Relaxed structures: In0.9375Ga0.0625As/In0.8125Al0.1875As0.5625P0.4375 on In0.75Al0.25As(001)

Each layer is strained to the substrate's lattice, and an alloy is one quasirandom cell.

Bulk In0.8125Al0.1875As0.5625P0.4375, strained in its (001) plane (3 Al, 9 As, 13 In and 7 P atoms), relaxed in r2SCAN+rVV10:
32
Lattice="8.4584 0 0 0 8.4584 0 0 0 11.6729" pbc="T T T"
In 4.244 0.037 0.715
In 8.434 8.449 0.746
In 0.031 4.237 0.788
Al 4.191 4.193 0.754
P 2.226 4.205 2.113
As 2.128 0.025 2.236
As 6.234 4.306 2.191
As 6.32 8.379 2.32
In 2.164 6.261 3.62
In 2.155 2.202 3.699
In 6.313 2.156 3.737
Al 6.302 6.301 3.662
As 8.376 6.318 5.018
P 0.017 2.139 5.101
As 4.32 6.225 5.141
P 4.22 2.231 5.216
In 0.034 0.029 6.539
In 4.203 0.025 6.529
Al 4.24 4.193 6.576
In 8.445 4.201 6.581
P 2.226 4.22 7.895
P 6.23 4.205 7.916
P 2.135 0.015 8.012
As 6.331 0.02 8.043
In 2.193 2.156 9.445
In 2.159 6.31 9.382
In 6.296 6.256 9.436
In 6.262 2.203 9.499
As 0.004 2.138 10.913
As 0.014 6.319 10.886
P 4.22 2.234 11.038
As 4.208 6.231 11.019

A superlattice of the two layers (5 Al, 38 As, 1 Ga, 42 In and 10 P atoms), relaxed in r2SCAN:
96
Lattice="8.4584 0 0 0 8.4584 0 0 0 35.9509" pbc="T T T"
In 8.455 0.015 0.716
In 4.237 0.022 0.775
In 4.248 4.198 0.797
In 8.444 4.206 0.776
As 2.101 0.004 2.296
As 6.362 0.014 2.304
As 2.111 4.221 2.316
As 6.352 4.212 2.342
In 2.112 6.347 3.843
In 6.35 6.353 3.843
In 2.11 2.108 3.884
In 6.353 2.102 3.882
As 4.243 2.11 5.434
As 8.449 2.111 5.446
As 0 6.345 5.391
As 4.233 6.347 5.383
In 4.253 4.252 6.959
In 8.437 4.253 6.964
In 4.252 8.434 6.962
In 8.438 8.432 6.967
As 2.115 4.231 8.472
As 2.116 8.456 8.469
As 6.345 4.33 8.561
As 6.344 8.358 8.558
In 2.111 2.111 10.006
In 6.347 2.113 10.003
In 2.112 6.347 10.01
Ga 6.346 6.347 10.005
As 4.329 6.349 11.444
As 4.23 2.112 11.534
As 8.457 2.102 11.55
As 8.358 6.358 11.457
In 4.246 4.254 13.03
In 8.44 4.254 13.033
In 4.252 8.437 13.045
In 8.431 8.435 13.084
As 2.115 4.247 14.559
As 6.342 4.236 14.589
As 2.133 8.446 14.594
As 6.32 8.455 14.648
In 2.135 2.132 16.129
In 2.137 6.332 16.142
In 6.32 2.143 16.152
In 6.316 6.318 16.167
As 8.456 2.109 17.659
As 4.229 2.231 17.741
As 4.217 6.235 17.742
As 0.006 6.352 17.655
In 4.243 0.001 19.156
In 0.021 4.235 19.185
Al 4.197 4.237 19.192
In 8.433 8.454 19.208
P 2.216 4.215 20.529
As 6.242 4.316 20.623
As 2.131 0.025 20.682
As 6.314 8.378 20.769
In 2.158 2.213 22.125
In 2.157 6.259 22.058
Al 6.307 6.302 22.104
In 6.311 2.164 22.167
P 0.019 2.142 23.53
As 8.376 6.319 23.462
P 4.219 2.236 23.646
As 4.318 6.223 23.572
In 0.034 0.034 24.975
In 4.203 0.027 24.957
Al 4.239 4.192 25.007
In 8.445 4.199 25.016
P 2.229 4.219 26.324
P 6.226 4.204 26.345
P 2.137 0.016 26.444
As 6.327 0.021 26.478
In 2.165 6.308 27.812
In 2.196 2.16 27.875
In 6.258 2.207 27.93
In 6.289 6.252 27.867
As 0.005 2.15 29.336
As 0.015 6.301 29.305
P 4.219 2.236 29.474
As 4.207 6.226 29.459
In 4.245 0.038 30.821
In 8.432 8.444 30.808
In 0.037 4.235 30.904
Al 4.186 4.188 30.872
P 2.228 4.199 32.247
As 2.107 0.023 32.31
As 6.234 4.302 32.307
As 6.341 8.377 32.395
In 2.152 6.283 33.722
In 6.333 2.138 33.832
In 2.136 2.17 33.81
Al 6.319 6.314 33.751
As 8.371 6.309 35.136
P 0.011 2.139 35.24
As 4.329 6.332 35.203
P 4.227 2.119 35.28
